Relaxed point defects in Al2SiTe (I-42d)

Each is one defect in a periodic cell, named by the atoms that it adds and removes. Nearby atoms may have rearranged, and its site needn't be the most stable one. Unless it was free, the lattice is the bulk crystal's, which may come from another functional.

Sb in place of one Te atom (Al48SbSi24Te23, charge -1), relaxed in r2SCAN:
96
Lattice="-8.9369 -8.9369 -5.9568 8.9369 -8.9369 -5.9568 5.9579 -5.9579 11.9135" pbc="T T T"
Si -0.004 -17.866 -11.898
Al 1.213 -16.378 -10.401
Si -0.023 -14.891 -8.928
Al -1.438 -16.163 -7.396
Al 1.494 -13.703 -7.445
Sb 0.002 -17.873 -5.96
Si -2.975 -14.897 -5.976
Te -0.003 -11.926 -5.957
Te 5.963 -11.906 -5.954
Si -2.977 -8.942 -5.96
Si 2.974 -8.939 -5.956
Si 2.98 -14.899 -5.936
Al 4.169 -19.367 -4.466
Al 1.71 -16.434 -4.519
Al -1.766 -13.425 -4.465
Al 4.194 -13.401 -4.471
Al -4.203 -10.417 -4.461
Al 1.767 -10.439 -4.47
Al 4.201 -7.459 -4.467
Al -1.767 -7.447 -4.467
Al 7.724 -10.427 -4.446
Si 2.979 -17.849 -2.984
Te 0.006 -14.891 -2.974
Te 5.957 -14.889 -2.977
Si -2.979 -11.919 -2.986
Si 2.981 -11.917 -2.969
Si 8.962 -11.916 -2.973
Te -5.956 -8.943 -2.981
Te -0.001 -8.946 -2.983
Te 5.957 -8.928 -2.981
Si -2.982 -5.96 -2.973
Si 2.983 -5.958 -2.984
Al 1.493 -19.092 -1.515
Al 4.474 -16.66 -1.495
Al -4.468 -13.132 -1.488
Al 1.479 -13.138 -1.495
Al 7.445 -13.107 -1.493
Al -1.497 -10.703 -1.488
Al 4.489 -10.703 -1.495
Al -4.49 -7.171 -1.492
Al 1.494 -7.179 -1.495
Al -1.494 -4.739 -1.485
Al 4.468 -4.74 -1.486
Al 10.377 -10.649 -1.438
Te 2.975 -20.847 0.005
Si 5.963 -17.862 0.002
Te 2.97 -14.902 -0.004
Te 8.936 -14.882 0.004
Si 0.002 -11.913 0.002
Si 5.96 -11.91 0.018
Te -2.988 -8.937 -0.002
Te 2.99 -8.936 -0.002
Si 0.001 -5.967 -0.008
Te 2.971 -2.973 -0.002
Al 7.227 -10.374 1.436
Al 4.753 -19.36 1.484
Al 1.206 -16.386 1.481
Al 7.18 -16.38 1.493
Al -1.22 -13.404 1.488
Al 4.739 -13.408 1.478
Al 10.706 -13.388 1.494
Al 1.219 -10.42 1.489
Al -1.223 -7.447 1.489
Al 4.767 -7.445 1.494
Al 1.206 -4.471 1.486
Te 2.976 -17.873 2.968
Te 8.935 -17.869 2.99
Si -0.006 -14.896 2.979
Si 5.956 -14.89 2.978
Si 11.915 -14.893 2.979
Te -2.979 -11.916 2.978
Te 2.98 -11.918 2.984
Te 8.927 -11.919 2.977
Si 5.957 -8.964 2.975
Si 0 -8.933 2.981
Te 2.979 -5.956 2.971
Al 7.446 -7.724 4.444
Al -1.5 -16.102 4.476
Al 4.473 -16.115 4.464
Al 10.428 -16.109 4.47
Al 1.486 -13.68 4.469
Al 7.459 -13.676 4.457
Al 13.403 -13.678 4.474
Al -1.495 -10.15 4.467
Al 4.462 -10.142 4.473
Al 1.488 -7.712 4.471
Si 8.938 -8.941 5.94
Si 2.976 -2.98 5.939
Te -0.005 -11.915 5.953
Te 5.955 -11.919 5.953
Si 2.966 -8.939 5.967
Te 5.965 -5.964 5.953
Al 7.726 -10.426 7.438
Al 4.193 -7.444 7.444
Al 1.751 -10.428 7.457
Te 5.959 -8.938 8.932

Zn in place of one Al atom (Al23Si12Te12Zn, charge +1), loosely relaxed in r2SCAN:
48
Lattice="2.979 -8.9369 -5.9568 2.979 8.9369 -5.9568 8.9369 -2.979 5.9568" pbc="T T T"
Si 6.001 -2.984 -8.882
Te 8.99 -0.104 -8.84
Si 5.839 3.026 -8.83
Al 4.38 -4.31 -7.529
Al 7.466 -1.778 -7.364
Al 4.401 1.815 -7.334
Te 5.368 -6.526 -6.108
Te 5.981 0.021 -5.958
Si 8.944 -3.023 -5.917
Te 11.91 -0.026 -5.913
Si 8.932 2.981 -5.928
Al 4.229 -1.552 -4.603
Al 10.141 -1.493 -4.415
Al 7.702 1.51 -4.428
Al 4.234 4.499 -4.449
Al 7.845 -4.365 -4.253
Al 13.89 -4.256 -4.339
Zn 4.074 -7.582 -3.918
Si 3.023 -0.065 -3.15
Si 8.922 -6.05 -2.951
Te 5.918 -2.993 -2.98
Si 8.939 0.027 -2.954
Te 11.95 -2.943 -2.943
Te 5.927 2.989 -2.923
Al 10.423 -10.579 -1.556
Al 1.618 -1.244 -1.591
Al 4.385 1.128 -1.565
Al 4.449 -4.756 -1.452
Al 10.426 -4.759 -1.522
Al 7.433 -1.204 -1.504
Al 10.425 1.265 -1.462
Al 7.469 4.752 -1.485
Al 7.424 -7.225 -1.431
Si 0.27 0.275 -0.191
Si 11.904 -6.03 -0.065
Si 5.942 0.052 -0.053
Te 8.932 -2.994 -0.047
Te 3.016 -2.945 0.025
Te 9.071 3.14 0.018
Si 11.863 0.058 0.072
Al 7.185 1.583 1.373
Al 10.684 -7.444 1.493
Al 7.2 -4.462 1.486
Al 10.66 -1.508 1.453
Al 4.799 -1.449 1.5
Te 8.852 0.022 2.819
Te 8.948 -5.94 2.989
Si 5.985 -2.976 2.977

Co in place of one Al atom (Al23CoSi12Te12, atomic moments summing to 1.9 μB), loosely relaxed in r2SCAN:
48
Lattice="2.979 -8.9369 -5.9568 2.979 8.9369 -5.9568 8.9369 -2.979 5.9568" pbc="T T T"
Si 5.935 2.786 -9.089
Te 8.905 0.005 -8.952
Si 5.965 -2.97 -8.943
Al 7.467 -1.757 -7.46
Al 4.46 1.715 -7.456
Al 4.496 -4.195 -7.436
Si 8.938 -2.978 -5.957
Te 11.887 0.008 -5.975
Si 2.994 2.991 -5.974
Te 5.929 -5.966 -5.943
Te 5.943 -0.026 -5.947
Si 2.963 -8.74 -5.785
Co 4.357 -7.453 -4.467
Al 7.707 -4.483 -4.5
Al 10.137 -1.485 -4.464
Al 7.709 1.49 -4.478
Al 4.21 4.488 -4.481
Al 13.674 -4.422 -4.423
Al 4.167 -1.503 -4.442
Si 8.914 -5.962 -2.988
Te 5.946 -3 -2.982
Te 11.867 -2.995 -2.951
Si 2.973 0.027 -2.961
Si 8.932 0.014 -2.976
Te 5.969 2.995 -2.98
Al 4.461 -4.844 -1.592
Al 10.426 -10.668 -1.48
Al 7.423 -7.202 -1.52
Al 10.39 -4.761 -1.478
Al 7.438 -1.212 -1.488
Al 10.443 1.242 -1.504
Al 4.467 1.259 -1.482
Al 7.462 4.75 -1.48
Al 1.51 -1.097 -1.373
Si 5.951 -5.968 -0.02
Si 11.91 -5.963 -0.007
Te 2.993 -2.995 -0.045
Te 8.929 -2.978 0.002
Si 5.951 0.015 -0.004
Te 8.959 2.995 0.007
Al 10.7 -7.484 1.449
Al 7.181 -4.484 1.485
Al 4.745 -1.486 1.491
Al 10.702 -1.47 1.485
Al 7.18 1.501 1.489
Te 8.99 -5.912 3.027
Si 5.98 -2.984 2.981
Te 8.943 0.02 2.983

Co in place of one Al atom (Al23CoSi12Te12, charge +2), loosely relaxed in r2SCAN:
48
Lattice="2.979 -8.9369 -5.9568 2.979 8.9369 -5.9568 8.9369 -2.979 5.9568" pbc="T T T"
Te 8.839 -0.019 -8.999
Si 5.991 -3.032 -8.928
Al 4.418 -4.2 -7.466
Al 4.49 1.678 -7.499
Al 7.422 -1.77 -7.44
Si 8.918 -3.015 -5.954
Te 11.863 -0.006 -5.965
Si 3.037 2.992 -6.025
Si 8.91 2.974 -5.957
Te 5.778 -6.039 -5.861
Te 5.955 -0.017 -5.946
Si 3.106 -8.695 -5.74
Al 7.643 -4.483 -4.467
Al 4.175 -1.489 -4.454
Al 10.107 -1.502 -4.456
Al 7.698 1.49 -4.459
Al 4.241 4.446 -4.49
Co 4.372 -7.454 -4.394
Al 13.708 -4.419 -4.365
Si 3.035 -6.124 -3.19
Si 8.911 -5.97 -2.994
Te 5.941 -2.968 -2.981
Te 11.879 -3.001 -2.974
Si 2.969 0.037 -2.983
Si 8.934 0.018 -2.975
Te 5.951 2.979 -2.946
Si 8.979 5.953 -2.92
Al 4.484 -4.797 -1.586
Al 10.459 -10.613 -1.46
Al 7.392 -7.175 -1.536
Al 10.353 -4.738 -1.48
Al 7.443 -1.195 -1.492
Al 4.441 1.228 -1.472
Al 10.441 1.24 -1.507
Al 7.456 4.724 -1.475
Al 1.538 -1.15 -1.419
Si 11.901 -5.937 -0.013
Te 3.008 -3 -0.021
Te 8.926 -2.957 -0.002
Si 5.96 0.032 0.003
Te 9.01 3.022 0.017
Al 10.653 -7.438 1.422
Al 10.729 -1.475 1.434
Al 7.185 -4.461 1.466
Al 4.783 -1.494 1.477
Al 7.199 1.527 1.469
Te 8.96 0.007 2.94
Te 8.968 -5.915 3.022

Co in place of one Al atom (Al23CoSi12Te12, charge -2, atomic moments summing to 1.8 μB), relaxed in r2SCAN:
48
Lattice="2.979 -8.9369 -5.9568 2.979 8.9369 -5.9568 8.9369 -2.979 5.9568" pbc="T T T"
Si 6.033 2.76 -9.063
Si 5.948 -2.939 -8.947
Al 7.487 -1.732 -7.48
Al 4.487 1.831 -7.466
Al 4.493 -4.18 -7.441
Te 6.008 -5.916 -6.001
Si 8.95 -2.954 -5.954
Te 5.942 -0.01 -5.964
Si 3.058 -8.74 -5.789
Co 4.42 -7.355 -4.538
Al 7.731 -4.471 -4.498
Al 13.723 -4.389 -4.505
Al 10.184 -1.475 -4.471
Al 7.723 1.481 -4.493
Al 4.193 4.512 -4.476
Al 4.182 -1.5 -4.45
Te 5.893 -8.903 -3.023
Si 8.911 -5.975 -2.975
Te 5.936 -3.018 -2.97
Te 11.904 -2.982 -2.951
Si 2.957 -0.009 -2.956
Si 8.926 -0.009 -2.98
Te 5.971 2.98 -3.001
Al 7.398 -7.239 -1.519
Al 4.341 -4.833 -1.539
Al 10.423 -4.77 -1.488
Al 7.419 -1.228 -1.493
Al 4.457 1.244 -1.483
Al 10.417 1.23 -1.495
Al 7.455 4.754 -1.488
Al 10.463 -10.774 -1.432
Al 1.387 -1.111 -1.408
Te 8.949 -8.927 -0.012
Si 5.931 -5.957 -0.043
Si 11.901 -5.989 0.022
Te 8.929 -2.992 0
Te 2.958 -2.945 -0.013
Si 5.931 -0.016 0.009
Si 11.905 0.016 0.007
Te 8.926 2.984 0.006
Al 7.157 -4.507 1.489
Al 10.697 -1.475 1.508
Al 7.165 1.481 1.489
Al 10.749 -7.528 1.553
Al 4.694 -1.47 1.551
Te 8.947 -5.968 2.981
Si 5.98 -2.983 2.973
Te 8.922 0.002 3.001

Co in place of one Al atom (Al23CoSi12Te12, charge -4), loosely relaxed in r2SCAN:
48
Lattice="2.979 -8.9369 -5.9568 2.979 8.9369 -5.9568 8.9369 -2.979 5.9568" pbc="T T T"
Si 5.945 -2.913 -8.944
Al 7.501 -1.706 -7.486
Al 4.554 1.92 -7.519
Al 4.516 -4.169 -7.401
Si 8.951 -2.958 -5.962
Te 5.898 -5.952 -5.877
Te 5.927 -0.002 -5.943
Si 3.113 -8.497 -5.644
Al 13.807 -4.323 -4.56
Co 4.536 -7.41 -4.458
Al 7.706 -4.482 -4.527
Al 10.193 -1.49 -4.469
Al 7.717 1.492 -4.486
Al 4.187 4.547 -4.481
Al 4.151 -1.483 -4.415
Si 3.13 -6.256 -3.25
Te 5.899 -8.875 -3.032
Si 8.9 -5.96 -2.977
Te 5.914 -3.022 -2.965
Si 8.908 -0.024 -2.982
Te 5.943 2.98 -2.992
Te 11.895 2.951 -2.994
Si 8.975 5.929 -2.964
Te 11.916 -2.973 -2.947
Si 2.912 0.002 -2.909
Al 4.27 -4.896 -1.584
Al 7.374 -7.227 -1.525
Al 10.42 -4.751 -1.494
Al 7.374 -1.22 -1.492
Al 10.401 1.228 -1.507
Al 7.449 4.73 -1.493
Al 10.513 -10.843 -1.409
Al 4.356 1.271 -1.39
Al 1.287 -0.982 -1.304
Si 5.894 -5.95 -0.066
Te 8.933 -8.939 -0.017
Si 11.882 -5.972 0.035
Te 8.909 -2.974 0.011
Te 2.928 -2.895 -0.001
Si 5.892 -0.014 0.033
Si 11.922 0.037 -0.017
Te 8.925 2.975 0.016
Al 7.136 -4.531 1.478
Al 10.715 -1.456 1.508
Al 7.155 1.479 1.499
Al 10.741 -7.551 1.564
Al 4.686 -1.485 1.598
Te 8.932 0.015 2.998

Co in place of one Al atom (Al23CoSi12Te12, charge -3, atomic moments summing to 1.3 μB), loosely relaxed in r2SCAN:
48
Lattice="2.979 -8.9369 -5.9568 2.979 8.9369 -5.9568 8.9369 -2.979 5.9568" pbc="T T T"
Si 5.952 -2.945 -8.926
Al 7.502 -1.715 -7.485
Al 4.524 1.872 -7.489
Al 4.511 -4.195 -7.408
Si 8.964 -2.949 -5.963
Te 5.942 0.003 -5.959
Si 2.983 3.01 -5.963
Te 5.969 -5.946 -5.924
Si 2.964 -3.012 -5.923
Si 3.055 -8.715 -5.737
Co 4.417 -7.4 -4.561
Al 7.733 -4.469 -4.514
Al 13.726 -4.389 -4.487
Al 10.199 -1.474 -4.477
Al 7.734 1.484 -4.482
Al 4.196 4.532 -4.479
Al 4.18 -1.494 -4.438
Si 3.111 -6.22 -3.161
Te 5.884 -8.877 -3.041
Si 8.91 -5.968 -2.976
Te 5.936 -3.028 -2.975
Si 8.927 -0.024 -2.976
Te 5.971 2.98 -3
Te 11.907 -2.982 -2.945
Si 2.949 0.001 -2.949
Al 4.315 -4.856 -1.563
Al 7.373 -7.223 -1.528
Al 10.428 -4.772 -1.484
Al 7.4 -1.23 -1.493
Al 10.424 1.229 -1.509
Al 4.413 1.266 -1.452
Al 7.462 4.748 -1.494
Al 10.499 -10.817 -1.438
Al 1.35 -1.044 -1.393
Si 5.908 -5.948 -0.052
Te 8.949 -8.935 -0.042
Te 8.925 -2.992 0.003
Te 2.94 -2.914 -0.015
Si 5.913 -0.013 0.012
Te 8.925 2.972 0.006
Al 7.155 -4.526 1.484
Al 10.714 -1.469 1.495
Al 7.16 1.477 1.492
Al 10.752 -7.555 1.553
Al 4.677 -1.472 1.561
Te 8.951 -5.989 2.959
Si 5.99 -2.989 2.968
Te 8.938 -0.003 3.003

Co in place of one Al atom (Al23CoSi12Te12, charge -1, atomic moments summing to 2.4 μB), loosely relaxed in r2SCAN:
48
Lattice="2.979 -8.9369 -5.9568 2.979 8.9369 -5.9568 8.9369 -2.979 5.9568" pbc="T T T"
Si 5.955 -2.974 -8.932
Al 7.465 -1.745 -7.466
Al 4.494 1.779 -7.471
Al 4.485 -4.203 -7.427
Si 8.935 -2.974 -5.962
Te 11.896 -0.001 -5.964
Si 2.991 2.988 -5.972
Te 5.926 -5.976 -5.926
Te 5.948 -0.012 -5.946
Si 3.041 -8.784 -5.834
Co 4.333 -7.444 -4.457
Al 7.7 -4.482 -4.502
Al 13.718 -4.416 -4.464
Al 4.177 -1.497 -4.457
Al 10.153 -1.493 -4.465
Al 7.713 1.49 -4.475
Al 4.198 4.49 -4.475
Si 3.031 -6.091 -3.093
Te 5.932 -8.925 -3.008
Si 8.915 -5.96 -2.988
Te 5.947 -2.991 -2.984
Te 11.9 -2.983 -2.967
Si 2.966 0.004 -2.968
Si 8.932 0.002 -2.98
Te 5.955 2.988 -2.979
Al 10.454 -10.711 -1.459
Al 7.416 -7.202 -1.513
Al 4.414 -4.792 -1.543
Al 10.407 -4.747 -1.495
Al 7.431 -1.217 -1.495
Al 4.441 1.25 -1.472
Al 10.427 1.23 -1.494
Al 7.456 4.744 -1.484
Al 1.45 -1.146 -1.429
Si 5.937 -5.956 -0.022
Si 11.901 -5.96 -0.005
Te 2.978 -2.971 -0.01
Te 8.932 -2.977 0.001
Si 5.946 0.008 -0.004
Te 8.955 2.992 0.009
Al 10.722 -7.486 1.493
Al 7.168 -4.485 1.483
Al 4.737 -1.478 1.513
Al 10.708 -1.476 1.487
Al 7.174 1.497 1.485
Te 8.948 -5.951 2.988
Si 5.979 -2.982 2.987
Te 8.938 0.012 2.971

Co in place of one Al atom (Al23CoSi12Te12, charge +1, atomic moments summing to 1.3 μB), loosely relaxed in r2SCAN:
48
Lattice="2.979 -8.9369 -5.9568 2.979 8.9369 -5.9568 8.9369 -2.979 5.9568" pbc="T T T"
Si 5.937 2.783 -9.083
Te 8.858 -0.031 -8.984
Si 5.966 -2.991 -8.941
Al 7.447 -1.769 -7.457
Al 4.458 1.697 -7.459
Al 4.487 -4.2 -7.445
Si 8.939 -2.983 -5.955
Si 2.996 2.986 -5.982
Si 8.919 2.965 -5.974
Te 5.901 -5.988 -5.939
Te 5.944 -0.028 -5.947
Si 2.98 -8.753 -5.774
Co 4.345 -7.437 -4.458
Al 7.689 -4.48 -4.506
Al 4.166 -1.502 -4.453
Al 10.134 -1.485 -4.467
Al 7.699 1.487 -4.478
Al 4.214 4.472 -4.488
Al 13.674 -4.428 -4.407
Si 8.909 -5.965 -2.995
Te 5.941 -2.998 -2.989
Te 11.862 -3 -2.956
Si 2.968 0.024 -2.97
Si 8.931 0.017 -2.979
Te 5.964 2.991 -2.973
Al 7.394 -7.195 -1.553
Al 4.467 -4.827 -1.596
Al 10.443 -10.616 -1.479
Al 10.38 -4.759 -1.484
Al 7.441 -1.212 -1.499
Al 10.446 1.236 -1.51
Al 4.457 1.25 -1.491
Al 7.461 4.747 -1.486
Al 1.516 -1.123 -1.399
Te 8.895 -8.916 -0.025
Si 11.908 -5.962 -0.012
Te 2.994 -2.997 -0.041
Te 8.924 -2.977 -0.001
Si 5.956 0.019 -0.011
Te 8.97 3.002 0.001
Al 10.695 -7.472 1.44
Al 7.184 -4.478 1.472
Al 4.754 -1.485 1.472
Al 10.704 -1.477 1.47
Al 7.184 1.509 1.472
Te 8.982 -5.917 3.021
Si 5.994 -2.974 3.003
Te 8.948 0.025 2.969

Mn in place of one Al atom (Al23MnSi12Te12, charge +4, atomic moments summing to 2.9 μB), relaxed in r2SCAN:
48
Lattice="2.979 -8.9369 -5.9568 2.979 8.9369 -5.9568 8.9369 -2.979 5.9568" pbc="T T T"
Si 5.918 2.94 -8.987
Si 6 -3.001 -8.932
Te 8.939 -0.08 -8.885
Al 4.43 -4.185 -7.499
Al 4.459 1.681 -7.462
Al 7.434 -1.769 -7.42
Te 5.929 -5.918 -6.005
Si 3.018 2.972 -5.968
Si 8.938 2.976 -5.952
Si 2.98 -8.878 -5.914
Si 8.937 -3.007 -5.933
Te 5.967 -0.007 -5.938
Te 11.889 0.022 -5.94
Al 7.663 -4.473 -4.476
Al 4.182 -1.478 -4.502
Al 10.144 -1.472 -4.488
Al 7.721 1.503 -4.478
Al 4.255 4.461 -4.497
Mn 4.345 -7.451 -4.449
Al 13.669 -4.436 -4.386
Si 8.905 -5.975 -2.987
Te 5.935 -2.974 -2.986
Te 11.876 -2.99 -2.968
Si 2.988 0.021 -2.975
Te 5.986 2.984 -2.955
Si 8.939 -0.001 -2.947
Te 11.93 3.001 -2.929
Si 8.968 5.943 -2.941
Al 10.41 -10.614 -1.488
Al 7.422 -7.196 -1.521
Al 4.487 -4.754 -1.544
Al 10.368 -4.724 -1.508
Al 1.53 -1.205 -1.466
Al 7.429 -1.218 -1.5
Al 4.469 1.262 -1.512
Al 10.421 1.257 -1.485
Al 7.479 4.723 -1.471
Si 11.893 -5.944 -0.024
Te 3.018 -2.994 -0.009
Te 8.916 -2.976 0.014
Si 5.941 0.014 0.004
Te 8.972 3 0.046
Al 10.657 -7.412 1.45
Al 10.679 -1.482 1.446
Al 7.194 -4.477 1.486
Al 4.766 -1.495 1.491
Al 7.189 1.498 1.467
Te 8.932 -0.001 2.97

Mn in place of one Al atom (Al23MnSi12Te12, charge +2, atomic moments summing to 2.9 μB), relaxed in r2SCAN:
48
Lattice="2.979 -8.9369 -5.9568 2.979 8.9369 -5.9568 8.9369 -2.979 5.9568" pbc="T T T"
Si 5.915 2.967 -8.975
Si 5.992 -2.999 -8.936
Te 8.952 -0.089 -8.895
Al 4.433 -4.18 -7.481
Al 4.462 1.675 -7.453
Al 7.448 -1.794 -7.417
Te 5.907 -5.928 -5.969
Si 3.014 2.982 -5.985
Si 8.934 2.972 -5.961
Si 2.967 -8.867 -5.926
Si 8.945 -3.015 -5.929
Te 5.972 -0.019 -5.947
Te 11.902 0.008 -5.939
Al 7.681 -4.475 -4.453
Al 4.185 -1.481 -4.468
Al 10.137 -1.487 -4.463
Al 7.715 1.496 -4.468
Al 4.231 4.458 -4.484
Mn 4.321 -7.463 -4.403
Al 13.673 -4.448 -4.401
Si 8.919 -5.978 -2.979
Te 5.948 -2.973 -2.98
Te 11.886 -3.002 -2.969
Si 2.983 0.033 -2.986
Si 8.942 0.011 -2.976
Te 5.969 2.98 -2.969
Si 8.965 5.943 -2.96
Al 10.414 -10.614 -1.506
Al 7.43 -7.196 -1.501
Al 4.483 -4.748 -1.52
Al 10.368 -4.737 -1.481
Al 1.52 -1.19 -1.477
Al 7.438 -1.193 -1.497
Al 4.458 1.247 -1.493
Al 10.434 1.23 -1.495
Al 7.457 4.735 -1.486
Si 11.911 -5.936 -0.016
Te 2.993 -2.978 -0.013
Te 8.922 -2.962 -0.004
Si 5.948 0.023 -0.007
Te 8.972 3 0.006
Al 10.666 -7.415 1.446
Al 7.192 -4.471 1.472
Al 4.772 -1.498 1.475
Al 10.692 -1.484 1.457
Al 7.178 1.516 1.463
Te 8.94 0.015 2.946
Te 8.953 -5.935 3.003

Mn in place of one Al atom (Al23MnSi12Te12, atomic moments summing to 3.8 μB), loosely relaxed in r2SCAN:
48
Lattice="2.979 -8.9369 -5.9568 2.979 8.9369 -5.9568 8.9369 -2.979 5.9568" pbc="T T T"
Si 5.901 2.879 -8.995
Si 5.961 -2.955 -8.95
Te 8.995 -0.054 -8.874
Al 4.479 -4.176 -7.462
Al 7.448 -1.769 -7.432
Al 4.439 1.724 -7.429
Te 6.012 -5.905 -6.007
Si 8.949 -2.971 -5.95
Si 14.834 -2.861 -5.879
Te 5.943 -0.019 -5.932
Te 11.907 0 -5.949
Mn 4.375 -7.461 -4.46
Al 7.734 -4.461 -4.475
Al 10.149 -1.481 -4.458
Al 7.717 1.489 -4.475
Al 4.197 4.485 -4.474
Al 13.659 -4.432 -4.447
Al 4.17 -1.498 -4.446
Si 8.928 -5.965 -2.984
Te 5.948 -2.991 -2.984
Te 11.874 -2.991 -2.955
Si 2.967 0.021 -2.97
Si 8.931 0.01 -2.975
Te 5.968 2.997 -2.996
Si 8.941 5.934 -2.993
Al 10.399 -10.679 -1.515
Al 7.464 -7.192 -1.483
Al 4.46 -4.805 -1.548
Al 10.398 -4.75 -1.48
Al 7.439 -1.218 -1.491
Al 4.485 1.246 -1.514
Al 10.429 1.237 -1.498
Al 7.451 4.742 -1.483
Al 1.485 -1.13 -1.418
Si 5.957 -5.971 -0.015
Si 11.913 -5.954 -0.009
Te 2.971 -2.99 -0.028
Te 8.93 -2.976 0.004
Si 5.95 0.012 -0.012
Si 11.91 0.017 -0.002
Te 8.944 2.987 0.003
Al 10.704 -7.463 1.46
Al 7.182 -4.487 1.477
Al 4.757 -1.509 1.466
Al 10.691 -1.472 1.488
Al 7.175 1.495 1.481
Te 8.959 -5.93 3.01
Te 8.933 0.018 2.973

Mn in place of one Al atom (Al23MnSi12Te12, charge -2, atomic moments summing to 4.1 μB), loosely relaxed in r2SCAN:
48
Lattice="2.979 -8.9369 -5.9568 2.979 8.9369 -5.9568 8.9369 -2.979 5.9568" pbc="T T T"
Si 5.99 2.901 -8.964
Si 5.955 -2.938 -8.939
Te 8.983 -0.026 -8.892
Al 4.473 -4.163 -7.451
Al 7.468 -1.75 -7.433
Al 4.479 1.813 -7.432
Te 6.03 -5.895 -6.036
Si 8.924 2.979 -5.965
Si 8.954 -2.964 -5.945
Te 5.952 -0.003 -5.938
Mn 4.345 -7.439 -4.507
Al 7.738 -4.468 -4.475
Al 13.7 -4.423 -4.485
Al 10.174 -1.475 -4.459
Al 7.736 1.482 -4.465
Al 4.179 4.505 -4.465
Al 4.181 -1.49 -4.45
Si 8.926 -5.966 -2.973
Te 5.945 -2.999 -2.981
Te 11.909 -2.98 -2.962
Si 2.96 0 -2.971
Si 8.931 -0.01 -2.97
Te 5.964 2.988 -3.011
Te 11.907 2.964 -2.999
Si 8.925 5.938 -3.004
Al 10.416 -10.737 -1.506
Al 7.437 -7.188 -1.473
Al 4.408 -4.791 -1.486
Al 10.425 -4.756 -1.482
Al 1.423 -1.167 -1.464
Al 7.418 -1.222 -1.488
Al 4.47 1.233 -1.503
Al 10.422 1.225 -1.489
Al 7.44 4.743 -1.485
Si 11.897 -11.85 0.011
Te 8.957 -8.945 -0.008
Si 11.907 -5.967 0.012
Te 2.947 -2.954 -0.01
Te 8.932 -2.981 -0.004
Si 5.937 0.001 -0.002
Si 11.903 0.02 0.006
Te 8.931 2.983 -0.001
Al 10.734 -7.489 1.529
Al 7.168 -4.488 1.489
Al 4.721 -1.497 1.5
Al 10.701 -1.483 1.496
Al 7.161 1.498 1.483
Te 8.929 0.009 2.967

Mn in place of one Al atom (Al23MnSi12Te12, charge -1, atomic moments summing to 4.3 μB), relaxed in r2SCAN:
48
Lattice="2.979 -8.9369 -5.9568 2.979 8.9369 -5.9568 8.9369 -2.979 5.9568" pbc="T T T"
Si 5.952 -2.949 -8.945
Te 8.999 -0.053 -8.885
Si 5.953 2.943 -8.948
Al 4.479 -4.176 -7.451
Al 7.459 -1.762 -7.44
Al 4.465 1.799 -7.435
Te 6.016 -5.906 -6.009
Te 5.937 5.979 -5.954
Si 2.973 -8.881 -5.948
Si 8.954 -2.965 -5.946
Te 5.952 -0.003 -5.947
Mn 4.319 -7.446 -4.461
Al 7.732 -4.461 -4.478
Al 13.696 -4.43 -4.496
Al 4.187 -1.49 -4.46
Al 10.174 -1.478 -4.461
Al 7.724 1.495 -4.478
Al 4.189 4.492 -4.468
Si 8.928 -5.964 -2.98
Te 5.948 -2.988 -2.976
Te 11.914 -2.978 -2.966
Si 2.963 -0.004 -2.972
Si 8.931 0.002 -2.981
Te 5.962 2.988 -2.993
Te 11.905 2.964 -2.991
Al 10.417 -10.726 -1.498
Al 7.45 -7.199 -1.482
Al 4.41 -4.758 -1.498
Al 10.422 -4.744 -1.494
Al 1.432 -1.188 -1.477
Al 7.436 -1.22 -1.495
Al 4.464 1.237 -1.501
Al 10.415 1.228 -1.489
Al 7.451 4.745 -1.489
Te 8.952 -8.936 0.009
Si 5.946 -5.955 -0.024
Si 11.909 -5.959 0.001
Te 8.933 -2.983 0.002
Si 5.944 -0.001 -0.008
Si 11.897 0.015 0.012
Te 8.927 2.979 0.006
Al 10.722 -7.464 1.514
Al 7.174 -4.495 1.482
Al 4.737 -1.5 1.493
Al 10.691 -1.48 1.5
Al 7.167 1.486 1.485
Si 5.962 -2.999 2.955
Te 8.926 0.008 2.982

Mn in place of one Al atom (Al23MnSi12Te12, charge +1, atomic moments summing to 3.4 μB), relaxed in r2SCAN:
48
Lattice="2.979 -8.9369 -5.9568 2.979 8.9369 -5.9568 8.9369 -2.979 5.9568" pbc="T T T"
Si 5.89 2.908 -8.959
Si 5.968 -2.972 -8.94
Te 8.946 -0.076 -8.911
Al 4.482 -4.178 -7.458
Al 7.444 -1.781 -7.426
Al 4.438 1.717 -7.414
Te 5.978 -5.933 -5.999
Si 8.951 -2.98 -5.937
Si 14.828 -2.928 -5.924
Te 5.954 -0.016 -5.939
Te 11.902 0.018 -5.948
Mn 4.319 -7.444 -4.464
Al 7.716 -4.467 -4.474
Al 4.182 -1.494 -4.455
Al 10.15 -1.48 -4.456
Al 7.716 1.492 -4.476
Al 4.209 4.473 -4.472
Al 13.658 -4.445 -4.42
Si 8.922 -5.971 -2.983
Te 5.948 -2.989 -2.981
Te 11.881 -2.988 -2.953
Si 2.978 0.018 -2.974
Si 8.935 0.015 -2.977
Te 5.978 2.99 -2.985
Al 10.416 -10.606 -1.513
Al 7.432 -7.192 -1.511
Al 4.464 -4.777 -1.537
Al 10.395 -4.752 -1.484
Al 1.511 -1.173 -1.456
Al 7.447 -1.212 -1.495
Al 4.48 1.242 -1.51
Al 10.435 1.231 -1.497
Al 7.457 4.745 -1.481
Si 5.952 -5.965 -0.013
Si 11.918 -5.951 -0.008
Te 2.983 -2.985 -0.018
Te 8.931 -2.977 -0.002
Si 5.958 0.014 -0.011
Si 11.906 0.014 0.008
Te 8.953 2.992 0.007
Al 10.702 -7.446 1.456
Al 7.194 -4.48 1.471
Al 4.762 -1.499 1.466
Al 10.692 -1.482 1.488
Al 7.178 1.503 1.476
Te 8.964 -5.938 3.004
Si 5.985 -2.99 2.989
Te 8.944 0.033 2.97
